Relaxed point defects in MgLi3AlTe4 (Pnma)

Each is one defect in a periodic cell, named by the atoms that it adds and removes. Nearby atoms may have rearranged, and its site needn't be the most stable one. Unless it was free, the lattice is the bulk crystal's, which may come from another functional.

Sb in place of one Te atom (Al8Li24Mg8SbTe31, charge +1), relaxed in r2SCAN:
72
Lattice="0 8.9588 -7.0603 0 8.9588 7.0603 15.6778 0 0" pbc="T T T"
Li 10.691 8.863 -6.192
Te 5.386 8.844 -5.363
Te 13.281 8.869 -5.34
Te 8.98 6.763 -5.14
Li 2.755 8.865 -4.492
Li 14.456 11.193 -4.471
Al 14.411 6.714 -4.397
Mg 7.866 9.13 -4.099
Mg 8.008 13.272 -3.544
Mg 7.786 4.54 -3.431
Al 1.299 11.181 -2.683
Li 12.914 4.37 -2.552
Li 1.24 6.739 -2.592
Li 13.013 9.06 -2.584
Li 13.05 13.357 -2.55
Sb 7.065 10.849 -1.886
Te 10.244 4.523 -1.813
Te 14.263 6.732 -1.764
Te 10.414 13.607 -1.836
Te 2.363 4.404 -1.7
Te 6.297 6.534 -1.688
Te 2.425 9.051 -1.701
Te 9.62 9.302 -1.728
Te 2.344 13.378 -1.749
Te 6.469 15.51 -1.747
Te 14.517 2.224 -1.627
Te 14.537 11.186 -1.627
Al 9.164 2.304 -0.982
Li 4.978 4.237 -0.872
Li 8.896 6.721 -0.873
Li 5.09 8.942 -0.923
Li 9.069 15.764 -0.893
Li 4.861 13.437 -0.848
Al 9.242 11.7 -0.641
Mg 15.666 4.471 -0.002
Mg 0.02 8.974 0.006
Mg 0.04 13.431 0.025
Li 6.631 2.202 0.822
Li 10.682 4.681 0.944
Al 6.477 6.559 0.931
Al 6.527 15.605 0.882
Li 6.713 11.068 1.022
Li 10.767 13.746 1.017
Li 10.479 8.972 1.268
Te 1.13 6.734 1.603
Te 1.171 15.692 1.624
Te 1.397 2.226 1.745
Te 9.328 2.261 1.656
Te 13.301 4.553 1.711
Te 13.238 8.882 1.652
Te 13.348 13.502 1.708
Te 1.395 11.206 1.753
Te 5.453 13.436 1.826
Te 8.95 6.677 1.919
Te 5.448 8.771 1.882
Te 9.34 11.435 1.897
Te 5.48 4.379 1.969
Li 2.765 4.577 2.503
Li 2.759 8.869 2.529
Al 14.366 6.742 2.645
Li 14.443 11.163 2.605
Li 2.776 13.545 2.572
Mg 7.716 8.746 3.674
Li 1.219 6.753 4.415
Al 1.282 11.202 4.392
Li 12.908 9.055 4.469
Te 6.699 11.152 5.117
Te 10.219 9.07 5.15
Te 14.291 6.76 5.286
Te 2.388 9.042 5.332
Li 5.051 8.963 5.957
Mg 0.016 8.957 7.047

Sb in place of one Te atom (Al8Li24Mg8SbTe31, charge +3), loosely relaxed in r2SCAN:
72
Lattice="0 8.9588 -7.0603 0 8.9588 7.0603 15.6778 0 0" pbc="T T T"
Li 10.68 8.888 -6.132
Te 13.282 8.874 -5.366
Te 5.381 8.875 -5.294
Te 8.988 6.749 -5.126
Li 2.715 8.855 -4.553
Al 14.403 6.71 -4.45
Li 14.461 11.194 -4.519
Mg 7.897 9.088 -4.112
Mg 7.799 4.537 -3.399
Al 1.28 11.184 -2.709
Li 12.901 4.359 -2.579
Li 1.22 6.714 -2.627
Li 13.05 9.048 -2.607
Li 12.999 13.354 -2.584
Te 10.247 4.495 -1.781
Te 14.26 6.712 -1.798
Te 2.353 13.349 -1.762
Te 10.327 13.563 -1.83
Te 14.525 2.221 -1.656
Te 2.377 4.4 -1.724
Te 6.294 6.477 -1.666
Te 2.367 9.029 -1.746
Te 9.662 9.245 -1.672
Sb 7.107 10.568 -1.677
Te 14.523 11.197 -1.661
Te 6.437 15.583 -1.75
Li 4.92 8.728 -0.987
Al 9.138 2.307 -0.925
Li 4.951 4.199 -0.858
Li 8.911 6.659 -0.872
Li 4.875 13.468 -0.878
Li 9.052 15.772 -0.876
Al 9.275 11.636 -0.567
Mg 15.648 4.481 -0.043
Mg 15.663 8.972 -0.023
Mg 0.003 13.446 -0.034
Li 6.608 2.23 0.867
Al 6.529 6.579 0.946
Al 6.527 15.652 0.904
Li 10.695 4.697 0.957
Li 10.772 13.776 1.012
Li 6.788 11.189 1.281
Li 10.544 8.993 1.352
Te 1.146 6.727 1.573
Te 13.258 8.88 1.634
Te 1.168 15.685 1.572
Te 1.412 2.227 1.699
Te 9.274 2.304 1.748
Te 13.303 4.551 1.683
Te 1.405 11.195 1.721
Te 13.344 13.498 1.672
Te 5.491 8.837 1.801
Te 5.448 13.479 1.824
Te 8.997 6.751 1.914
Te 5.5 4.432 2.033
Te 9.412 11.444 1.963
Li 2.758 8.876 2.423
Li 2.754 4.57 2.473
Li 2.759 13.53 2.503
Al 14.373 6.731 2.606
Li 14.455 11.166 2.564
Mg 8.034 4.548 3.473
Mg 7.755 8.795 3.723
Li 1.226 6.734 4.413
Al 1.294 11.197 4.383
Li 12.898 9.059 4.471
Te 6.681 11.161 5.143
Te 10.219 9.083 5.219
Te 14.289 6.751 5.263
Te 2.428 9.028 5.277
Li 5.044 9.019 6.027
Mg 15.67 8.955 7.009

Sb in place of one Te atom (Al8Li24Mg8SbTe31, atomic moments summing to 0.5 μB), relaxed in r2SCAN:
72
Lattice="0 8.9588 -7.0603 0 8.9588 7.0603 15.6778 0 0" pbc="T T T"
Li 10.612 8.869 -6.026
Te 13.294 8.879 -5.357
Te 9.218 11.199 -5.252
Te 5.445 8.881 -5.217
Te 8.982 6.712 -5.143
Li 2.772 8.859 -4.518
Li 14.449 11.197 -4.453
Al 14.383 6.716 -4.396
Mg 7.828 8.875 -3.406
Mg 7.848 13.528 -3.406
Al 1.296 11.198 -2.665
Li 1.23 6.712 -2.616
Li 12.927 9.049 -2.55
Li 12.904 4.372 -2.535
Li 12.931 13.343 -2.55
Sb 6.633 11.186 -1.967
Te 10.227 4.378 -1.823
Te 6.447 6.642 -1.765
Te 14.286 6.71 -1.759
Te 10.288 9.003 -1.813
Te 10.293 13.391 -1.808
Te 2.396 4.402 -1.715
Te 2.371 9.026 -1.711
Te 2.373 13.369 -1.708
Te 14.542 2.236 -1.62
Te 14.532 11.195 -1.623
Li 5.051 9.007 -1.094
Li 5.06 13.361 -1.081
Li 5.045 4.34 -0.962
Al 9.124 11.197 -1.002
Li 9.088 6.704 -0.924
Li 9.088 15.69 -0.921
Al 9.122 2.238 -0.845
Mg 0.007 4.478 -0.003
Mg 15.669 8.953 -0.002
Mg 15.67 13.442 -0.004
Al 6.551 6.688 0.876
Li 6.584 11.203 0.944
Al 6.546 15.692 0.872
Li 6.611 2.232 0.952
Li 10.616 4.564 1.026
Li 10.625 8.864 0.977
Li 10.623 13.527 0.985
Te 1.147 6.72 1.618
Te 1.147 15.679 1.617
Te 13.297 4.557 1.703
Te 13.288 8.884 1.714
Te 9.197 11.194 1.704
Te 13.292 13.51 1.713
Te 1.401 2.24 1.755
Te 5.444 8.873 1.764
Te 1.398 11.198 1.756
Te 5.437 13.515 1.774
Te 5.448 4.541 1.86
Te 8.988 6.72 1.913
Li 2.772 4.581 2.545
Li 2.779 8.861 2.524
Li 2.776 13.538 2.524
Li 14.451 11.197 2.612
Al 14.384 6.722 2.664
Mg 7.848 8.994 3.494
Mg 7.845 13.397 3.496
Li 1.232 6.723 4.445
Al 1.304 11.195 4.393
Li 12.903 9.061 4.525
Te 10.226 9.056 5.238
Te 6.687 11.196 5.154
Te 14.287 6.726 5.302
Te 6.449 6.775 5.289
Te 2.402 9.032 5.344
Li 5.05 9.082 6.09
Mg 0.008 8.958 7.057

Sb in place of one Te atom (Al8Li24Mg8SbTe31, charge +2, atomic moments summing to 0.5 μB), loosely relaxed in r2SCAN:
72
Lattice="0 8.9588 -7.0603 0 8.9588 7.0603 15.6778 0 0" pbc="T T T"
Li 10.693 8.88 -6.141
Te 13.287 8.868 -5.368
Te 5.385 8.861 -5.314
Te 8.994 6.747 -5.13
Li 2.711 8.854 -4.537
Li 14.464 11.194 -4.51
Al 14.403 6.704 -4.428
Mg 7.883 9.078 -4.11
Mg 7.789 4.543 -3.403
Al 1.289 11.187 -2.723
Li 12.917 4.353 -2.581
Li 1.217 6.715 -2.636
Li 13.08 9.048 -2.622
Li 13.027 13.348 -2.587
Te 10.247 4.498 -1.787
Te 14.252 6.71 -1.793
Te 2.345 13.364 -1.769
Te 10.344 13.568 -1.834
Te 14.531 2.222 -1.653
Te 2.374 4.405 -1.733
Te 6.304 6.5 -1.664
Te 2.373 9.033 -1.749
Te 9.627 9.268 -1.687
Sb 7.089 10.653 -1.742
Te 14.531 11.192 -1.661
Te 6.462 15.57 -1.743
Al 9.141 2.308 -0.932
Li 8.911 6.674 -0.865
Li 4.93 8.764 -0.948
Li 4.846 13.497 -0.866
Li 9.068 15.775 -0.881
Li 4.943 4.218 -0.847
Al 9.267 11.654 -0.572
Mg 15.67 4.474 -0.039
Mg 0.004 8.972 -0.018
Mg 0.021 13.436 -0.021
Li 6.61 2.216 0.861
Al 6.515 6.565 0.949
Al 6.532 15.641 0.896
Li 10.704 4.696 0.955
Li 10.78 13.765 1.018
Li 6.759 11.154 1.227
Li 10.544 8.991 1.34
Te 1.133 6.729 1.572
Te 13.255 8.88 1.642
Te 1.157 15.684 1.582
Te 1.411 2.231 1.708
Te 9.281 2.292 1.74
Te 13.305 4.55 1.688
Te 1.402 11.2 1.724
Te 13.344 13.491 1.681
Te 5.477 8.807 1.831
Te 5.451 13.472 1.823
Te 8.991 6.74 1.916
Te 5.498 4.409 2.031
Te 9.387 11.438 1.957
Li 2.743 4.58 2.494
Li 2.746 8.873 2.477
Li 2.752 13.538 2.525
Al 14.377 6.732 2.626
Li 14.457 11.163 2.581
Mg 8.025 4.522 3.476
Mg 7.739 8.791 3.712
Li 1.223 6.739 4.395
Al 1.294 11.196 4.365
Li 12.921 9.059 4.466
Te 6.686 11.165 5.141
Te 10.224 9.087 5.205
Te 14.286 6.746 5.266
Te 2.405 9.03 5.292
Li 5.028 9.011 6.01
Mg 0.013 8.952 7.008
